Relaxed structures from a DFT study of gaseous ZrH2; name: zirconium dihydride

They can include metastable forms and fragments. An ion may have rearranged or come apart. Learned potentials proposed many of the starting structures.

The neutral form of ZrH2 (2 H and 1 Zr atoms, triplet), relaxed in ωB97X-D3(BJ):
3
pbc="F F F"
Zr 0.255 0.514 0.215
H -1.498 0.082 0.707
H 1.243 -0.596 -0.922

The cation of ZrH2 (2 H and 1 Zr atoms, charge +1, doublet), relaxed in ωB97X-D3(BJ):
3
pbc="F F F"
Zr 0.26 0.571 0.204
H -1.395 0.022 0.649
H 1.135 -0.593 -0.852

The anion of ZrH2 (2 H and 1 Zr atoms, charge -1, doublet), relaxed in ωB97X-D3(BJ):
3
pbc="F F F"
Zr 0.239 0.422 0.157
H -1.557 0.252 0.86
H 1.318 -0.674 -1.018
